Relaxed surfaces of Hf3Se (Cmcm)

Miller indices refer to the conventional cell with roughly a = 3.6 Å, b = 10.3 Å, c = 8.8 Å. A slab's termination, or an adsorbate's site, needn't be the most stable one. Unless it was free, the lattice is the bulk crystal's, which may come from another functional.

A (010) slab (36 Hf and 12 Se atoms), relaxed in r2SCAN with the first 20 atoms held:
48
Lattice="7.1292 0 0 0 8.7738 0 0 0 30.3412" pbc="T T F"
Se 1.782 2.193 12.614
Se 5.347 2.193 12.614
Se 0 6.58 13.143
Se 3.565 6.58 13.143
Hf 1.782 4.734 14.063
Hf 5.347 4.734 14.063
Hf 1.782 8.426 14.063
Hf 5.347 8.426 14.063
Hf 0 2.193 14.813
Hf 3.565 2.193 14.813
Hf 0 6.58 16.058
Hf 3.565 6.58 16.058
Hf 1.782 0.347 16.808
Hf 5.347 0.347 16.808
Hf 1.782 4.04 16.808
Hf 5.347 4.04 16.808
Se 0 2.193 17.727
Se 3.565 2.193 17.727
Se 1.782 6.58 18.257
Se 5.347 6.58 18.257
Se 0.001 2.193 7.651
Se 1.772 6.58 8.001
Se 5.356 6.58 8.001
Hf -0.001 4.635 8.722
Hf -0.001 8.526 8.722
Hf 3.564 4.721 8.948
Hf 3.564 8.439 8.948
Hf 1.835 2.193 9.71
Hf 5.294 2.193 9.709
Hf 1.781 6.58 10.891
Hf 5.348 6.58 10.89
Hf -0.001 0.356 11.611
Hf -0.001 4.031 11.611
Hf 3.565 0.34 11.725
Hf 3.565 4.047 11.725
Hf 0.003 4.754 19.214
Hf 3.562 4.754 19.211
Hf 0.003 8.407 19.214
Hf 3.562 8.407 19.211
Hf 1.782 2.193 20.007
Hf 5.343 2.193 20.001
Hf 1.782 6.58 21.134
Hf 5.346 6.58 21.214
Hf 3.725 0.417 22.002
Hf 6.952 0.419 22.006
Hf 3.725 3.97 22.002
Hf 6.952 3.968 22.006
Se 1.774 2.193 22.868

A (010) slab (18 Hf and 6 Se atoms), relaxed in r2SCAN:
24
Lattice="3.5646 0 0 0 8.7738 0 0 0 29.8116" pbc="T T F"
Se 0 6.58 7.425
Hf 1.782 4.678 8.304
Hf 1.782 8.483 8.304
Hf 0 2.193 9.237
Hf 0 6.58 10.311
Hf 1.782 0.364 11.138
Hf 1.782 4.023 11.138
Se 0 2.193 12.155
Se 1.782 6.58 12.563
Hf 0 4.739 13.522
Hf 0 8.421 13.522
Hf 1.782 2.193 14.327
Hf 1.782 6.58 15.485
Hf 0 0.353 16.29
Hf 0 4.034 16.29
Se 1.782 2.193 17.248
Se 0 6.58 17.657
Hf 1.782 4.751 18.674
Hf 1.782 8.41 18.674
Hf 0 2.193 19.5
Hf 0 6.58 20.575
Hf 1.782 0.291 21.507
Hf 1.782 4.096 21.507
Se 0 2.193 22.387

A (130) slab (30 Hf and 10 Se atoms), relaxed in r2SCAN:
40
Lattice="7.3986 0 0 0 8.7738 0 0 0 26.4696" pbc="T T F"
Se 1.323 6.58 7.423
Se 7.27 2.193 7.454
Hf 6.556 4.842 8.102
Hf 6.556 8.318 8.102
Hf 4.011 6.58 8.185
Hf 2.105 0.607 8.655
Hf 2.105 3.78 8.655
Hf 4.74 2.193 8.822
Se 6.27 6.58 10.036
Hf 1.648 6.58 10.217
Hf 4.326 4.757 10.508
Hf 4.326 8.403 10.508
Hf 7.377 0.401 10.895
Hf 7.377 3.986 10.895
Hf 2.613 2.193 11.264
Se 5.449 2.193 11.537
Se 3.79 6.58 12.448
Hf 6.611 6.58 12.749
Hf 1.859 4.752 12.989
Hf 1.859 8.408 12.989
Hf 4.881 0.365 13.48
Hf 4.881 4.021 13.48
Hf 0.128 2.193 13.721
Se 2.95 2.193 14.022
Se 1.29 6.58 14.933
Hf 4.126 6.58 15.206
Hf 6.761 4.788 15.575
Hf 6.761 8.373 15.575
Hf 2.413 0.371 15.961
Hf 2.413 4.016 15.961
Hf 5.092 2.193 16.253
Se 0.47 2.193 16.433
Hf 1.999 6.58 17.647
Hf 4.634 4.994 17.814
Hf 4.634 8.167 17.814
Hf 2.728 2.193 18.284
Hf 0.183 0.455 18.367
Hf 0.183 3.931 18.367
Se 5.417 2.193 19.046
Se 6.868 6.58 19.015

A (131) slab (30 Hf and 10 Se atoms), relaxed in r2SCAN:
40
Lattice="7.3986 0 0 2.5761 9.1132 0 0 0 26.2102" pbc="T T F"
Se 7.335 1.841 7.267
Hf 1.883 0.048 7.915
Se 8.817 5.802 8.099
Hf 4.652 1.253 8.278
Hf 6.573 4.156 8.309
Hf 2.254 3.022 8.521
Hf 4.11 5.806 8.804
Hf 6.77 7.486 9.142
Hf 2.383 8.039 9.815
Hf 7.438 2.352 10.541
Hf 2.609 0.716 10.646
Hf 4.447 3.351 10.574
Se 6.336 5.278 10.655
Hf 1.703 5.074 10.826
Se 5.391 0.6 10.852
Hf 4.344 6.851 11.621
Hf 7.426 7.422 12.205
Se 3.812 4.542 12.932
Hf 0.098 0.054 12.979
Hf 1.842 2.649 12.962
Hf 4.897 1.802 13.249
Hf 6.642 4.396 13.231
Se 5.503 9.022 13.278
Hf 1.889 6.142 14.005
Hf 4.972 6.712 14.589
Se 1.349 3.85 15.358
Hf 7.612 8.49 15.384
Hf 2.292 1.1 15.636
Hf 4.13 3.735 15.564
Se 2.979 8.286 15.555
Hf 6.7 2.099 15.669
Hf 6.932 5.525 16.395
Hf 2.546 6.078 17.068
Hf 5.205 7.758 17.407
Hf 4.485 1.429 17.689
Hf 0.166 0.295 17.901
Hf 2.087 3.198 17.933
Se 7.897 7.762 18.111
Hf 4.857 4.403 18.296
Se 6.803 2.609 18.943

A (112) slab (24 Hf and 8 Se atoms), relaxed in r2SCAN with the first 16 atoms held:
32
Lattice="5.4154 0 0 2.3463 11.0589 0 0 0 24.2084" pbc="T T F"
Hf 2.36 0.406 10.199
Se 3.251 9.16 10.17
Hf 3.655 3.296 10.606
Hf 3.533 6.487 10.622
Hf 6.125 5.386 10.916
Hf 6.003 8.576 10.931
Hf 4.952 0.408 11.339
Se 0.991 2.712 11.367
Se 2.078 7.111 12.841
Hf 3.533 9.416 12.87
Hf 2.481 1.247 13.277
Hf 2.36 4.438 13.293
Hf 4.952 3.337 13.586
Hf 4.83 6.527 13.602
Se 5.233 0.663 14.038
Hf 6.125 9.417 14.009
Se 1.706 4.437 7.254
Se 4.456 10.83 7.356
Hf 3.248 2.152 7.747
Hf 4.491 8.224 8.063
Hf 4.343 5.004 8.158
Hf 7.095 10.309 8.325
Hf 1.648 6.969 8.391
Hf 0.496 2.331 8.701
Hf 2.573 7.493 15.508
Hf 1.421 2.855 15.818
Hf 3.736 10.574 15.884
Hf 3.993 1.599 16.145
Hf 4.142 4.82 16.051
Hf 5.237 7.671 16.461
Se 6.375 10.053 16.853
Se 1.363 5.387 16.955
